Relaxed structures from a DFT study of the N vacancy at the prismatic stacking fault on (11-20) in GaN (P63mc)

They can include metastable forms and reference structures, such as a clean host or a free molecule. Learned potentials proposed many of the starting structures, and made any amorphous part.

A guest at one site (Ga120N119, charge +1), relaxed in r2SCAN:
239
Lattice="10.3685 0 0 0 11.0286 0 -2.5921 0 24.0629" pbc="T T T"
Ga -0.023 0.921 0.731
Ga 5.217 0.92 0.731
N 8.397 0.921 0.731
N 0.629 4.6 0.731
Ga 2.577 4.604 0.731
N 5.816 4.598 0.731
Ga 7.77 4.598 0.731
Ga -0.012 6.44 0.731
N 3.224 6.437 0.731
Ga 5.179 6.439 0.731
N 8.406 6.435 0.731
N 0.64 10.124 0.731
Ga 2.579 10.106 0.731
N 5.796 10.115 0.731
Ga 7.771 10.108 0.731
N 0.64 1.833 2.312
Ga 2.578 1.844 2.332
N 5.796 1.837 2.318
Ga 7.771 1.84 2.327
Ga -0.009 3.684 2.322
N 3.224 3.663 2.308
Ga 5.18 3.687 2.323
N 8.406 3.673 2.322
N 0.631 7.358 2.321
Ga 2.581 7.353 2.32
N 5.815 7.357 2.322
Ga 7.77 7.352 2.325
Ga -0.008 9.192 2.331
N 3.225 9.211 2.315
Ga 5.18 9.189 2.334
N 8.407 9.195 2.319
Ga -0.008 0.914 3.922
N 3.225 0.917 3.891
Ga 5.181 0.912 3.925
N 8.407 0.923 3.909
N 0.632 4.593 3.909
Ga 2.582 4.598 3.92
N 5.816 4.593 3.91
Ga 7.771 4.598 3.92
Ga -0.007 6.434 3.918
N 3.225 6.436 3.904
Ga 5.18 6.434 3.918
N 8.409 6.435 3.912
N 0.631 10.109 3.914
Ga 2.579 10.108 3.924
N 5.818 10.109 3.914
Ga 7.772 10.11 3.921
N 0.634 1.835 5.501
Ga 2.584 1.847 5.51
N 5.817 1.835 5.502
Ga 7.773 1.843 5.513
Ga -0.007 3.675 5.511
N 3.226 3.68 5.5
Ga 5.181 3.675 5.511
N 8.41 3.68 5.505
N 0.635 7.348 5.505
N 5.818 7.348 5.505
Ga 2.587 7.353 5.51
Ga 7.772 7.354 5.512
Ga -0.006 9.184 5.515
N 3.227 9.193 5.501
Ga 5.182 9.185 5.514
N 8.41 9.194 5.506
Ga -0.006 0.906 7.098
N 3.228 0.926 7.086
Ga 5.18 0.906 7.098
N 8.412 0.927 7.095
N 0.636 4.586 7.095
Ga 2.586 4.607 7.098
N 5.82 4.586 7.096
Ga 7.771 4.607 7.099
Ga -0.006 6.421 7.099
N 3.228 6.441 7.094
Ga 5.179 6.421 7.098
N 8.412 6.441 7.097
N 0.636 10.101 7.096
Ga 2.586 10.119 7.097
N 5.82 10.101 7.097
Ga 7.771 10.121 7.099
N 0.648 1.832 8.677
N 5.832 1.832 8.678
Ga 2.592 1.856 8.696
Ga 7.777 1.857 8.699
Ga 0 3.657 8.699
N 3.24 3.68 8.677
Ga 5.184 3.657 8.699
N 8.424 3.681 8.679
N 0.648 7.347 8.679
N 5.832 7.347 8.679
Ga 2.592 7.37 8.698
Ga 7.776 7.371 8.699
Ga 0 9.171 8.7
N 3.24 9.195 8.677
Ga 5.185 9.171 8.7
N 8.424 9.195 8.679
Ga 0.008 0.933 10.246
Ga 5.192 0.933 10.246
N 3.25 0.973 10.244
N 8.435 0.975 10.247
N 0.658 4.538 10.247
N 5.842 4.538 10.247
Ga 2.6 4.579 10.245
Ga 7.784 4.58 10.247
Ga 0.008 6.447 10.246
Ga 5.192 6.447 10.246
N 3.25 6.488 10.246
N 8.435 6.489 10.248
N 0.658 10.053 10.248
Ga 2.6 10.094 10.245
N 5.843 10.053 10.247
Ga 7.785 10.094 10.247
Ga 2.601 0.933 12.097
Ga 7.785 0.934 12.098
N 0.659 0.975 12.094
N 5.843 0.975 12.093
N 3.251 4.538 12.092
N 8.435 4.539 12.094
Ga 0.008 4.58 12.099
Ga 5.193 4.58 12.098
Ga 2.601 6.447 12.098
Ga 7.785 6.448 12.098
N 0.659 6.488 12.094
N 5.843 6.489 12.093
Ga 0.008 10.095 12.099
N 3.251 10.054 12.092
Ga 5.193 10.095 12.098
N 8.435 10.054 12.093
Ga 0.002 1.856 13.647
Ga 5.186 1.857 13.645
Ga 2.594 3.657 13.645
Ga 7.778 3.657 13.646
Ga 0.002 7.371 13.646
Ga 5.186 7.371 13.645
Ga 2.594 9.172 13.645
Ga 7.778 9.171 13.645
N 3.242 1.833 13.661
N 8.426 1.833 13.662
N 0.65 3.681 13.663
N 5.834 3.681 13.662
N 3.242 7.347 13.661
N 8.426 7.347 13.662
N 0.65 9.195 13.662
N 5.834 9.195 13.661
N 0.638 0.927 15.248
Ga 2.589 0.907 15.246
N 5.823 0.927 15.244
Ga 7.774 0.907 15.246
Ga -0.003 4.607 15.247
N 3.23 4.587 15.244
Ga 5.181 4.607 15.246
N 8.415 4.587 15.245
N 0.638 6.441 15.245
Ga 2.589 6.421 15.245
N 5.823 6.441 15.244
Ga 7.773 6.421 15.246
Ga -0.003 10.121 15.247
N 3.231 10.101 15.244
Ga 5.181 10.121 15.245
N 8.415 10.101 15.244
Ga -0.001 1.841 16.835
N 3.229 1.835 16.837
Ga 5.183 1.841 16.831
N 8.414 1.835 16.838
N 0.638 3.679 16.838
Ga 2.591 3.673 16.832
N 5.822 3.679 16.836
Ga 7.775 3.673 16.832
N 3.23 7.349 16.835
N 8.414 7.349 16.836
Ga -0.001 7.355 16.832
Ga 5.183 7.356 16.831
N 0.638 9.194 16.838
Ga 2.591 9.187 16.83
N 5.822 9.194 16.835
Ga 7.775 9.187 16.831
N 0.636 0.92 18.439
Ga 2.59 0.917 18.423
N 5.82 0.921 18.431
Ga 7.773 0.917 18.423
N -1.956 4.593 18.431
Ga -0.003 4.598 18.423
N 3.228 4.593 18.43
Ga 5.181 4.598 18.422
N 0.636 6.435 18.432
Ga 2.59 6.432 18.422
N 5.82 6.435 18.429
Ga 7.773 6.432 18.423
N -1.956 10.108 18.429
Ga -0.004 10.11 18.424
N 3.228 10.108 18.429
Ga 5.181 10.111 18.422
N -1.958 1.838 20.026
Ga -0.008 1.845 20.016
N 3.225 1.838 20.024
Ga 5.18 1.841 20.013
N 0.635 3.677 20.027
Ga 2.589 3.678 20.014
N 5.818 3.678 20.021
Ga 7.77 3.678 20.015
N -1.957 7.351 20.022
Ga -0.005 7.351 20.015
N 3.226 7.351 20.021
Ga 5.18 7.352 20.014
N 0.635 9.191 20.025
Ga 2.589 9.188 20.011
N 5.818 9.191 20.021
Ga 7.77 9.187 20.011
N 0.634 0.916 21.634
Ga 2.589 0.914 21.6
N 5.815 0.922 21.616
Ga 7.769 0.915 21.603
N -1.959 4.594 21.616
Ga -0.01 4.597 21.606
N 3.224 4.595 21.615
Ga 5.179 4.598 21.605
N 0.633 6.435 21.622
Ga 2.588 6.435 21.607
N 5.817 6.435 21.614
Ga 7.769 6.436 21.607
N -1.961 10.11 21.611
Ga -0.013 10.107 21.602
N 3.226 10.11 21.611
Ga 5.18 10.109 21.604
N -1.952 1.834 23.214
Ga -0.014 1.844 23.194
N 3.204 1.837 23.207
Ga 5.179 1.84 23.199
N 0.632 3.663 23.218
Ga 2.588 3.688 23.202
N 5.814 3.673 23.204
Ga 7.768 3.684 23.203
N -1.961 7.358 23.205
Ga -0.012 7.353 23.205
N 3.223 7.357 23.204
Ga 5.178 7.352 23.2
N 0.633 9.211 23.211
Ga 2.588 9.189 23.191
N 5.815 9.195 23.207
Ga 7.768 9.192 23.194

A guest at one site (Ga120N119, charge +1), relaxed in r2SCAN:
239
Lattice="10.3685 0 0 0 11.0286 0 -2.5921 0 24.0629" pbc="T T T"
Ga -0.008 0.921 0.74
N 3.225 0.94 0.723
Ga 5.18 0.918 0.743
N 8.407 0.923 0.727
N 0.641 4.591 0.72
Ga 2.578 4.601 0.741
N 5.797 4.594 0.727
Ga 7.772 4.598 0.735
Ga -0.008 6.442 0.731
N 3.225 6.42 0.716
Ga 5.18 6.445 0.732
N 8.407 6.431 0.73
N 0.632 10.116 0.729
Ga 2.581 10.111 0.729
N 5.815 10.114 0.73
Ga 7.771 10.109 0.734
N 0.631 1.838 2.323
Ga 2.58 1.836 2.332
N 5.818 1.839 2.323
Ga 7.772 1.838 2.329
Ga -0.007 3.672 2.331
N 3.226 3.674 2.3
Ga 5.181 3.671 2.334
N 8.408 3.679 2.318
N 0.633 7.351 2.318
Ga 2.583 7.354 2.328
N 5.816 7.352 2.319
Ga 7.772 7.355 2.329
Ga -0.007 9.193 2.327
N 3.226 9.192 2.313
Ga 5.181 9.192 2.327
N 8.41 9.192 2.321
Ga -0.006 0.915 3.923
N 3.228 0.92 3.909
Ga 5.182 0.916 3.923
N 8.411 0.921 3.913
N 0.634 4.594 3.908
Ga 2.584 4.603 3.918
N 5.818 4.594 3.91
Ga 7.773 4.599 3.921
Ga -0.006 6.434 3.919
N 3.227 6.435 3.907
Ga 5.181 6.434 3.919
N 8.41 6.436 3.913
N 0.635 10.107 3.912
Ga 2.587 10.109 3.918
N 5.819 10.107 3.913
Ga 7.773 10.11 3.92
N 0.636 1.835 5.506
Ga 2.589 1.84 5.511
N 5.82 1.835 5.506
Ga 7.774 1.841 5.513
Ga -0.003 3.672 5.512
N 3.228 3.679 5.496
Ga 5.183 3.673 5.511
N 8.413 3.68 5.505
N 0.637 7.348 5.505
N 5.82 7.349 5.505
Ga 2.589 7.356 5.511
Ga 7.774 7.356 5.513
Ga -0.003 9.187 5.512
N 3.229 9.193 5.504
Ga 5.183 9.187 5.512
N 8.413 9.194 5.507
Ga -0.004 0.907 7.099
N 3.23 0.927 7.095
Ga 5.181 0.907 7.098
N 8.414 0.927 7.098
N 0.638 4.587 7.096
Ga 2.588 4.607 7.094
N 5.822 4.587 7.096
Ga 7.773 4.607 7.098
Ga -0.004 6.421 7.098
N 3.23 6.441 7.095
Ga 5.181 6.421 7.097
N 8.414 6.441 7.098
N 0.638 10.101 7.097
Ga 2.588 10.121 7.097
N 5.822 10.101 7.097
Ga 7.773 10.121 7.098
N 0.65 1.833 8.68
N 5.834 1.833 8.68
Ga 2.593 1.856 8.697
Ga 7.778 1.857 8.699
Ga 0.002 3.657 8.698
N 3.241 3.681 8.677
Ga 5.186 3.657 8.698
N 8.426 3.681 8.68
N 0.649 7.347 8.68
N 5.834 7.347 8.68
Ga 2.593 7.37 8.697
Ga 7.778 7.371 8.699
Ga 0.001 9.171 8.699
N 3.242 9.195 8.679
Ga 5.186 9.171 8.698
N 8.426 9.195 8.68
Ga 0.009 0.933 10.246
Ga 5.193 0.933 10.245
N 3.251 0.975 10.248
N 8.436 0.975 10.249
N 0.659 4.539 10.249
N 5.843 4.539 10.248
Ga 2.601 4.58 10.244
Ga 7.785 4.58 10.246
Ga 0.009 6.447 10.246
Ga 5.193 6.448 10.245
N 3.251 6.488 10.247
N 8.436 6.489 10.249
N 0.659 10.053 10.249
Ga 2.601 10.094 10.245
N 5.843 10.053 10.248
Ga 7.785 10.095 10.246
Ga 2.601 0.933 12.097
Ga 7.785 0.934 12.097
N 0.659 0.975 12.095
N 5.843 0.975 12.094
N 3.251 4.538 12.094
N 8.436 4.539 12.095
Ga 0.009 4.58 12.099
Ga 5.193 4.58 12.097
Ga 2.601 6.447 12.097
Ga 7.785 6.448 12.098
N 0.659 6.488 12.095
N 5.843 6.489 12.094
Ga 0.009 10.094 12.098
N 3.251 10.053 12.094
Ga 5.193 10.095 12.097
N 8.436 10.053 12.095
Ga 0.001 1.856 13.645
Ga 5.186 1.857 13.644
Ga 2.594 3.657 13.645
Ga 7.778 3.657 13.645
Ga 0.001 7.371 13.646
Ga 5.186 7.371 13.644
Ga 2.594 9.171 13.644
Ga 7.778 9.171 13.645
N 3.242 1.833 13.662
N 8.426 1.833 13.663
N 0.649 3.681 13.666
N 5.834 3.681 13.663
N 3.241 7.347 13.663
N 8.426 7.347 13.663
N 0.649 9.195 13.664
N 5.834 9.195 13.663
N 0.638 0.927 15.247
Ga 2.589 0.907 15.244
N 5.822 0.927 15.245
Ga 7.773 0.907 15.244
Ga -0.004 4.607 15.248
N 3.229 4.587 15.246
Ga 5.181 4.607 15.245
N 8.414 4.587 15.248
N 0.638 6.441 15.248
Ga 2.589 6.421 15.245
N 5.822 6.441 15.245
Ga 7.772 6.421 15.246
Ga -0.004 10.121 15.246
N 3.23 10.101 15.245
Ga 5.181 10.121 15.245
N 8.414 10.101 15.246
Ga -0.003 1.84 16.832
N 3.228 1.835 16.836
Ga 5.182 1.841 16.83
N 8.413 1.835 16.837
N 0.636 3.679 16.847
Ga 2.591 3.673 16.831
N 5.82 3.68 16.838
Ga 7.774 3.672 16.832
N 3.228 7.349 16.837
N 8.413 7.349 16.838
Ga -0.003 7.356 16.832
Ga 5.182 7.356 16.83
N 0.637 9.193 16.839
Ga 2.59 9.187 16.831
N 5.821 9.194 16.836
Ga 7.774 9.187 16.831
N 0.635 0.92 18.434
Ga 2.59 0.916 18.42
N 5.819 0.921 18.43
Ga 7.77 0.915 18.42
N -1.958 4.595 18.435
Ga -0.008 4.603 18.425
N 3.226 4.595 18.433
Ga 5.181 4.599 18.422
N 0.635 6.436 18.436
Ga 2.589 6.434 18.423
N 5.818 6.436 18.43
Ga 7.77 6.434 18.424
N -1.957 10.107 18.431
Ga -0.005 10.109 18.424
N 3.227 10.107 18.43
Ga 5.18 10.11 18.423
N -1.961 1.839 20.02
Ga -0.012 1.836 20.011
N 3.226 1.839 20.02
Ga 5.18 1.838 20.013
N 0.634 3.674 20.042
Ga 2.589 3.671 20.009
N 5.816 3.679 20.025
Ga 7.769 3.672 20.012
N -1.959 7.351 20.025
Ga -0.009 7.354 20.015
N 3.224 7.352 20.024
Ga 5.179 7.355 20.014
N 0.633 9.192 20.03
Ga 2.589 9.192 20.016
N 5.817 9.192 20.022
Ga 7.77 9.193 20.016
N 0.633 0.94 21.62
Ga 2.588 0.918 21.6
N 5.815 0.923 21.615
Ga 7.768 0.921 21.603
N -1.952 4.591 21.623
Ga -0.014 4.602 21.602
N 3.204 4.594 21.616
Ga 5.18 4.598 21.607
N 0.633 6.42 21.627
Ga 2.588 6.445 21.611
N 5.815 6.431 21.613
Ga 7.768 6.442 21.612
N -1.96 10.116 21.614
Ga -0.011 10.111 21.614
N 3.223 10.114 21.613
Ga 5.178 10.109 21.609
Ga -0.012 1.835 23.203
N 3.205 1.844 23.203
Ga 5.18 1.837 23.203
N -1.951 1.853 23.203
Ga 2.626 3.678 23.203
N 5.806 3.678 23.203
Ga 7.754 3.678 23.203
N -1.962 7.357 23.203
Ga -0.014 7.361 23.203
N 3.224 7.356 23.203
Ga 5.179 7.356 23.203
N 0.633 9.194 23.203
Ga 2.588 9.196 23.203
N 5.814 9.192 23.203
Ga 7.765 9.197 23.203
